Relaxed surfaces of NiIr2Sn6 (Immm)

Miller indices refer to the conventional cell with roughly a = 4.4 Å, b = 13.3 Å, c = 6.3 Å. A slab's termination, or an adsorbate's site, needn't be the most stable one. Unless it was free, the lattice is the bulk crystal's, which may come from another functional.

A (101) slab (6 Ir, 3 Ni and 18 Sn atoms), relaxed in r2SCAN:
27
Lattice="7.7338 0 0 -3.8669 6.693 0 0 0 23.4989" pbc="T T F"
Sn 7.707 0 7.174
Sn 3.858 2.225 7.177
Sn -0.009 4.468 7.177
Ni 5.134 0 8.144
Ir 1.278 2.226 8.13
Ir 5.145 4.467 8.13
Sn 2.609 0 9.013
Sn 6.405 2.188 8.974
Sn 2.538 4.505 8.974
Sn 5.096 0 10.81
Sn 1.284 2.208 10.816
Sn -2.583 4.485 10.816
Ni 2.555 0 11.749
Ir 6.422 2.226 11.749
Ir 2.555 4.467 11.749
Sn 0.015 0 12.689
Sn 3.826 2.208 12.683
Sn -0.04 4.485 12.683
Sn 2.502 0 14.486
Sn 6.439 2.188 14.525
Sn 2.572 4.505 14.525
Ni 7.71 0 15.355
Ir 3.833 2.226 15.368
Ir -0.034 4.467 15.368
Sn 5.137 0 16.325
Sn 1.252 2.225 16.322
Sn 5.119 4.468 16.322

A (101) slab with H added as an adsorbate (1 H, 6 Ir, 3 Ni and 18 Sn atoms), relaxed in r2SCAN with the first 15 atoms held:
28
Lattice="-3.8669 6.693 0 -3.8669 -6.693 0 0 0 23.4989" pbc="T T F"
Sn -3.876 -2.225 5.927
Sn -0.027 0 5.924
Sn -3.876 2.225 5.927
Ir -2.589 -4.467 6.88
Ni -2.6 0 6.894
Ir -2.589 4.467 6.88
Sn -1.329 -2.188 7.724
Sn -1.329 2.188 7.724
Sn -5.125 0 7.763
Sn -6.45 -2.208 9.566
Sn -2.638 0 9.56
Sn -6.45 2.208 9.566
Ir -1.312 -2.226 10.499
Ni -5.179 0 10.499
Ir -1.312 2.226 10.499
Sn -3.909 -2.207 11.406
Sn -7.723 0.003 11.415
Sn -3.911 2.206 11.385
Sn -5.21 0.041 13.198
Sn -1.289 -2.222 13.263
Sn -1.343 2.204 13.263
Ir -3.906 -2.223 14.124
Ni -0.04 0.006 14.12
Ir -3.914 2.229 14.319
Sn -2.688 -4.487 15.043
Sn -6.461 -2.134 15.044
Sn -2.569 -0.043 15.033
H -3.803 2.47 15.901

A (101) slab with H added as an adsorbate (1 H, 6 Ir, 3 Ni and 18 Sn atoms), relaxed in r2SCAN with the first 15 atoms held:
28
Lattice="-3.8669 6.693 0 -3.8669 -6.693 0 0 0 23.4989" pbc="T T F"
Sn -3.876 -2.225 5.927
Sn -0.027 0 5.924
Sn -3.876 2.225 5.927
Ir -2.589 -4.467 6.88
Ni -2.6 0 6.894
Ir -2.589 4.467 6.88
Sn -1.329 -2.188 7.724
Sn -1.329 2.188 7.724
Sn -5.125 0 7.763
Sn -6.45 -2.208 9.566
Sn -2.638 0 9.56
Sn -6.45 2.208 9.566
Ir -1.312 -2.226 10.499
Ni -5.179 0 10.499
Ir -1.312 2.226 10.499
Sn -3.907 -2.216 11.407
Sn -7.726 0 11.395
Sn -3.907 2.216 11.407
Sn -5.252 0 13.18
Sn -1.287 -2.17 13.267
Sn -1.286 2.171 13.267
Ir -3.881 -2.225 14.131
Ir -3.881 2.226 14.132
Ni -7.725 0.001 14.215
Sn -2.578 -4.441 15.018
Sn -2.578 4.443 15.017
Sn -2.762 0.001 15.138
H -0.77 0.007 15.552

A (101) slab with O added as an adsorbate (6 Ir, 3 Ni, 1 O and 18 Sn atoms), relaxed in r2SCAN with the first 15 atoms held:
28
Lattice="-3.8669 6.693 0 -3.8669 -6.693 0 0 0 23.4989" pbc="T T F"
Sn -3.876 -2.225 5.927
Sn -0.027 0 5.924
Sn -3.876 2.225 5.927
Ir -2.589 -4.467 6.88
Ni -2.6 0 6.894
Ir -2.589 4.467 6.88
Sn -1.329 -2.188 7.724
Sn -1.329 2.188 7.724
Sn -5.125 0 7.763
Sn -6.45 -2.208 9.566
Sn -2.638 0 9.56
Sn -6.45 2.208 9.566
Ir -1.312 -2.226 10.499
Ni -5.179 0 10.499
Ir -1.312 2.226 10.499
Sn -3.915 -2.209 11.424
Sn -7.704 0 11.443
Sn -3.915 2.208 11.425
Sn -5.251 -0.001 13.175
Sn -1.305 -2.205 13.268
Sn -1.305 2.203 13.268
Ir -3.887 -2.224 14.15
Ni -7.669 0 14.175
Ir -3.889 2.223 14.15
Sn -2.544 -4.367 15.133
Sn -2.543 4.363 15.134
Sn -2.959 0 15.345
O -0.974 -0.022 15.635

A (101) slab with O added as an adsorbate (6 Ir, 3 Ni, 1 O and 18 Sn atoms), relaxed in r2SCAN with the first 15 atoms held:
28
Lattice="-3.8669 6.693 0 -3.8669 -6.693 0 0 0 23.4989" pbc="T T F"
Sn -3.876 -2.225 5.927
Sn -0.027 0 5.924
Sn -3.876 2.225 5.927
Ir -2.589 -4.467 6.88
Ni -2.6 0 6.894
Ir -2.589 4.467 6.88
Sn -1.329 -2.188 7.724
Sn -1.329 2.188 7.724
Sn -5.125 0 7.763
Sn -6.45 -2.208 9.566
Sn -2.638 0 9.56
Sn -6.45 2.208 9.566
Ir -1.312 -2.226 10.499
Ni -5.179 0 10.499
Ir -1.312 2.226 10.499
Sn -3.892 -2.23 11.417
Sn -0.028 0 11.448
Sn -3.892 2.23 11.417
Sn -5.154 0 13.191
Sn -1.299 -2.19 13.284
Sn -1.299 2.19 13.284
Ir -3.919 -2.246 14.139
Ni -0.072 0 14.092
Ir -3.919 2.246 14.139
Sn -2.716 0 15.098
Sn -6.362 -2.205 15.313
Sn -6.362 2.205 15.313
O -6.786 0 15.607

A (101) slab (6 Ir, 3 Ni and 18 Sn atoms), relaxed in r2SCAN with the first 15 atoms held:
27
Lattice="-3.8669 6.693 0 -3.8669 -6.693 0 0 0 23.4989" pbc="T T F"
Sn -3.876 -2.225 5.927
Sn -0.027 0 5.924
Sn -3.876 2.225 5.927
Ir -2.589 -4.467 6.88
Ni -2.6 0 6.894
Ir -2.589 4.467 6.88
Sn -1.329 -2.188 7.724
Sn -1.329 2.188 7.724
Sn -5.125 0 7.763
Sn -6.45 -2.208 9.566
Sn -2.638 0 9.56
Sn -6.45 2.208 9.566
Ir -1.312 -2.226 10.499
Ni -5.179 0 10.499
Ir -1.312 2.226 10.499
Sn -3.912 -2.208 11.41
Sn -7.718 0 11.41
Sn -3.911 2.207 11.41
Sn -5.237 -0.001 13.231
Sn -1.3 -2.189 13.276
Sn -1.3 2.186 13.276
Ir -3.908 -2.223 14.114
Ni -0.022 0 14.1
Ir -3.909 2.223 14.113
Sn -2.621 -4.467 15.054
Sn -2.6 0 15.061
Sn -2.62 4.463 15.055

A (031) slab (6 Ir, 3 Ni and 18 Sn atoms), relaxed in r2SCAN:
27
Lattice="4.475 0 0 2.2375 11.5894 0 0 0 23.4968" pbc="T T F"
Sn 4.475 0.023 7.162
Sn 2.238 3.862 7.202
Sn 4.475 7.695 7.191
Ir 2.238 9.024 8.122
Ni 2.238 1.302 8.158
Ir 4.475 5.122 8.154
Sn 4.475 10.371 8.948
Sn 4.475 2.508 8.973
Sn 2.238 6.436 9.036
Sn 2.238 1.299 10.811
Sn 4.475 5.175 10.844
Sn 2.238 8.986 10.802
Ni 2.238 6.44 11.748
Ir 4.475 10.285 11.721
Ir 4.475 2.595 11.776
Sn 2.238 3.894 12.695
Sn 4.475 7.705 12.653
Sn 2.238 11.581 12.685
Sn 4.475 2.509 14.549
Sn 2.238 6.444 14.461
Sn 4.475 10.372 14.524
Ir 4.475 7.758 15.343
Ni 2.238 11.578 15.339
Ir 2.238 3.856 15.375
Sn 2.238 1.268 16.335
Sn 4.475 5.185 16.306
Sn 2.238 9.017 16.295

A (031) slab with H added as an adsorbate (1 H, 12 Ir, 6 Ni and 36 Sn atoms), relaxed in r2SCAN with the first 30 atoms held:
55
Lattice="8.95 0 0 2.2375 11.5894 0 0 0 23.4968" pbc="T T F"
Sn 4.475 0.023 5.912
Sn 8.95 0.023 5.912
Sn 4.475 7.695 5.941
Sn 8.95 7.695 5.941
Sn 2.238 3.862 5.952
Sn 6.713 3.862 5.952
Ni 2.238 1.302 6.908
Ni 6.713 1.302 6.908
Ir 4.475 5.122 6.904
Ir 8.95 5.122 6.904
Ir 2.238 9.024 6.872
Ir 6.713 9.024 6.872
Sn 4.475 2.508 7.723
Sn 8.95 2.508 7.723
Sn 4.475 10.371 7.698
Sn 8.95 10.371 7.698
Sn 2.238 6.436 7.786
Sn 6.713 6.436 7.786
Sn 2.238 1.299 9.561
Sn 6.713 1.299 9.561
Sn 4.475 5.175 9.594
Sn 8.95 5.175 9.594
Sn 2.238 8.986 9.552
Sn 6.713 8.986 9.552
Ir 4.475 2.595 10.526
Ir 8.95 2.595 10.526
Ni 2.238 6.44 10.498
Ni 6.713 6.44 10.498
Ir 4.475 10.285 10.471
Ir 8.95 10.285 10.471
Sn 6.712 3.907 11.446
Sn 4.474 7.707 11.402
Sn 8.949 7.709 11.404
Sn 2.245 11.587 11.435
Sn 6.703 11.586 11.436
Sn 2.235 3.905 11.45
Sn 2.268 6.466 13.229
Sn 6.68 6.47 13.226
Sn 8.95 10.389 13.23
Sn 4.479 2.504 13.276
Sn 8.944 2.505 13.285
Sn 4.474 10.34 13.285
Ir 2.233 3.858 14.141
Ir 6.713 3.868 14.134
Ir 8.949 7.77 14.098
Ni 2.235 11.581 14.1
Ni 6.71 11.584 14.104
Ir 4.474 7.75 14.308
Sn 8.946 5.188 15.002
Sn 2.18 9.079 15.05
Sn 2.231 1.281 15.064
Sn 6.713 1.277 15.077
Sn 4.473 5.119 15.07
Sn 6.764 9.075 15.053
H 4.447 7.777 15.91

A (031) slab with H added as an adsorbate (1 H, 12 Ir, 6 Ni and 36 Sn atoms), relaxed in r2SCAN with the first 30 atoms held:
55
Lattice="8.95 0 0 2.2375 11.5894 0 0 0 23.4968" pbc="T T F"
Sn 4.475 0.023 5.912
Sn 8.95 0.023 5.912
Sn 4.475 7.695 5.941
Sn 8.95 7.695 5.941
Sn 2.238 3.862 5.952
Sn 6.713 3.862 5.952
Ni 2.238 1.302 6.908
Ni 6.713 1.302 6.908
Ir 4.475 5.122 6.904
Ir 8.95 5.122 6.904
Ir 2.238 9.024 6.872
Ir 6.713 9.024 6.872
Sn 4.475 2.508 7.723
Sn 8.95 2.508 7.723
Sn 4.475 10.371 7.698
Sn 8.95 10.371 7.698
Sn 2.238 6.436 7.786
Sn 6.713 6.436 7.786
Sn 2.238 1.299 9.561
Sn 6.713 1.299 9.561
Sn 4.475 5.175 9.594
Sn 8.95 5.175 9.594
Sn 2.238 8.986 9.552
Sn 6.713 8.986 9.552
Ir 4.475 2.595 10.526
Ir 8.95 2.595 10.526
Ni 2.238 6.44 10.498
Ni 6.713 6.44 10.498
Ir 4.475 10.285 10.471
Ir 8.95 10.285 10.471
Sn 4.473 0.001 11.448
Sn 2.242 3.898 11.447
Sn 6.705 3.89 11.439
Sn 4.469 7.717 11.407
Sn 8.954 7.717 11.404
Sn 2.238 11.587 11.445
Sn 2.232 6.444 13.205
Sn 6.718 6.425 13.166
Sn 4.475 2.504 13.308
Sn 8.95 2.54 13.272
Sn 4.49 10.375 13.266
Sn 8.937 10.378 13.265
Ni 8.948 0.004 14.114
Ir 2.238 3.86 14.139
Ir 6.712 3.866 14.132
Ir 4.479 7.773 14.111
Ir 8.945 7.779 14.11
Ni 6.712 11.587 14.196
Sn 4.469 5.203 15.038
Sn 2.236 9.03 15.001
Sn 2.188 1.297 15.075
Sn 6.757 1.299 15.078
Sn 8.95 5.201 15.056
Sn 6.712 8.904 15.099
H 6.713 10.879 15.58

A (031) slab with O added as an adsorbate (12 Ir, 6 Ni, 1 O and 36 Sn atoms), relaxed in r2SCAN with the first 30 atoms held:
55
Lattice="8.95 0 0 2.2375 11.5894 0 0 0 23.4968" pbc="T T F"
Sn 4.475 0.023 5.912
Sn 8.95 0.023 5.912
Sn 4.475 7.695 5.941
Sn 8.95 7.695 5.941
Sn 2.238 3.862 5.952
Sn 6.713 3.862 5.952
Ni 2.238 1.302 6.908
Ni 6.713 1.302 6.908
Ir 4.475 5.122 6.904
Ir 8.95 5.122 6.904
Ir 2.238 9.024 6.872
Ir 6.713 9.024 6.872
Sn 4.475 2.508 7.723
Sn 8.95 2.508 7.723
Sn 4.475 10.371 7.698
Sn 8.95 10.371 7.698
Sn 2.238 6.436 7.786
Sn 6.713 6.436 7.786
Sn 2.238 1.299 9.561
Sn 6.713 1.299 9.561
Sn 4.475 5.175 9.594
Sn 8.95 5.175 9.594
Sn 2.238 8.986 9.552
Sn 6.713 8.986 9.552
Ir 4.475 2.595 10.526
Ir 8.95 2.595 10.526
Ni 2.238 6.44 10.498
Ni 6.713 6.44 10.498
Ir 4.475 10.285 10.471
Ir 8.95 10.285 10.471
Sn 6.702 3.884 11.439
Sn 4.465 7.716 11.416
Sn 8.96 7.714 11.412
Sn 4.473 0.014 11.49
Sn 2.247 3.9 11.452
Sn 2.239 11.581 11.455
Sn 6.715 6.411 13.146
Sn 2.237 6.451 13.214
Sn 4.472 2.504 13.303
Sn 8.955 2.544 13.257
Sn 4.472 10.356 13.295
Sn 8.961 10.354 13.293
Ir 2.244 3.867 14.139
Ir 6.708 3.861 14.13
Ir 4.485 7.757 14.126
Ir 8.94 7.755 14.123
Ni 2.24 11.586 14.115
Ni 4.474 0.065 14.198
Sn 2.12 1.315 15.111
Sn 6.822 1.315 15.103
Sn 4.474 5.191 15.061
Sn 8.945 5.179 15.057
Sn 2.237 9.016 15.076
Sn 6.714 8.718 15.285
O 6.715 10.649 15.735

A (031) slab with O added as an adsorbate (12 Ir, 6 Ni, 1 O and 36 Sn atoms), relaxed in r2SCAN with the first 30 atoms held:
55
Lattice="8.95 0 0 2.2375 11.5894 0 0 0 23.4968" pbc="T T F"
Sn 4.475 0.023 5.912
Sn 8.95 0.023 5.912
Sn 4.475 7.695 5.941
Sn 8.95 7.695 5.941
Sn 2.238 3.862 5.952
Sn 6.713 3.862 5.952
Ni 2.238 1.302 6.908
Ni 6.713 1.302 6.908
Ir 4.475 5.122 6.904
Ir 8.95 5.122 6.904
Ir 2.238 9.024 6.872
Ir 6.713 9.024 6.872
Sn 4.475 2.508 7.723
Sn 8.95 2.508 7.723
Sn 4.475 10.371 7.698
Sn 8.95 10.371 7.698
Sn 2.238 6.436 7.786
Sn 6.713 6.436 7.786
Sn 2.238 1.299 9.561
Sn 6.713 1.299 9.561
Sn 4.475 5.175 9.594
Sn 8.95 5.175 9.594
Sn 2.238 8.986 9.552
Sn 6.713 8.986 9.552
Ir 4.475 2.595 10.526
Ir 8.95 2.595 10.526
Ni 2.238 6.44 10.498
Ni 6.713 6.44 10.498
Ir 4.475 10.285 10.471
Ir 8.95 10.285 10.471
Sn 6.725 3.885 11.445
Sn 4.475 7.713 11.405
Sn 8.944 7.737 11.419
Sn 0.004 0 11.469
Sn 2.209 3.887 11.452
Sn 6.727 11.564 11.471
Sn 4.459 2.566 13.219
Sn 2.226 6.421 13.201
Sn 6.722 6.413 13.194
Sn 8.914 2.494 13.306
Sn 4.517 10.367 13.295
Sn 8.986 10.437 13.352
Ir 2.238 3.832 14.148
Ir 6.665 3.834 14.15
Ir 4.47 7.713 14.095
Ir 8.96 7.76 14.102
Ni 2.357 11.543 14.138
Ni 6.722 11.559 14.098
Sn 6.712 8.902 15.041
Sn 4.455 5.174 15.091
Sn 8.931 5.175 15.055
Sn 2.256 8.978 15.053
Sn 2.336 1.374 15.299
Sn 6.39 1.411 15.417
O 4.334 0.847 15.813

A (031) slab (12 Ir, 6 Ni and 36 Sn atoms), relaxed in r2SCAN with the first 30 atoms held:
54
Lattice="8.95 0 0 2.2375 11.5894 0 0 0 23.4968" pbc="T T F"
Sn 4.475 0.023 5.912
Sn 8.95 0.023 5.912
Sn 4.475 7.695 5.941
Sn 8.95 7.695 5.941
Sn 2.238 3.862 5.952
Sn 6.713 3.862 5.952
Ni 2.238 1.302 6.908
Ni 6.713 1.302 6.908
Ir 4.475 5.122 6.904
Ir 8.95 5.122 6.904
Ir 2.238 9.024 6.872
Ir 6.713 9.024 6.872
Sn 4.475 2.508 7.723
Sn 8.95 2.508 7.723
Sn 4.475 10.371 7.698
Sn 8.95 10.371 7.698
Sn 2.238 6.436 7.786
Sn 6.713 6.436 7.786
Sn 2.238 1.299 9.561
Sn 6.713 1.299 9.561
Sn 4.475 5.175 9.594
Sn 8.95 5.175 9.594
Sn 2.238 8.986 9.552
Sn 6.713 8.986 9.552
Ir 4.475 2.595 10.526
Ir 8.95 2.595 10.526
Ni 2.238 6.44 10.498
Ni 6.713 6.44 10.498
Ir 4.475 10.285 10.471
Ir 8.95 10.285 10.471
Sn -0.001 -0.001 11.445
Sn 4.475 -0.001 11.444
Sn 4.474 7.711 11.41
Sn 8.949 7.711 11.409
Sn 2.236 3.897 11.452
Sn 6.711 3.896 11.452
Sn 2.24 6.44 13.214
Sn 6.715 6.441 13.214
Sn 4.476 2.515 13.301
Sn 8.952 2.515 13.301
Sn 4.479 10.367 13.273
Sn 8.954 10.366 13.273
Ir 2.238 3.855 14.132
Ir 6.713 3.855 14.131
Ir 4.476 7.756 14.099
Ir 8.952 7.756 14.099
Ni 2.237 11.579 14.097
Ni 6.714 11.579 14.097
Sn 2.232 1.267 15.084
Sn 6.708 1.267 15.084
Sn 4.471 5.187 15.065
Sn 8.946 5.186 15.065
Sn 2.236 9.021 15.05
Sn 6.711 9.021 15.05
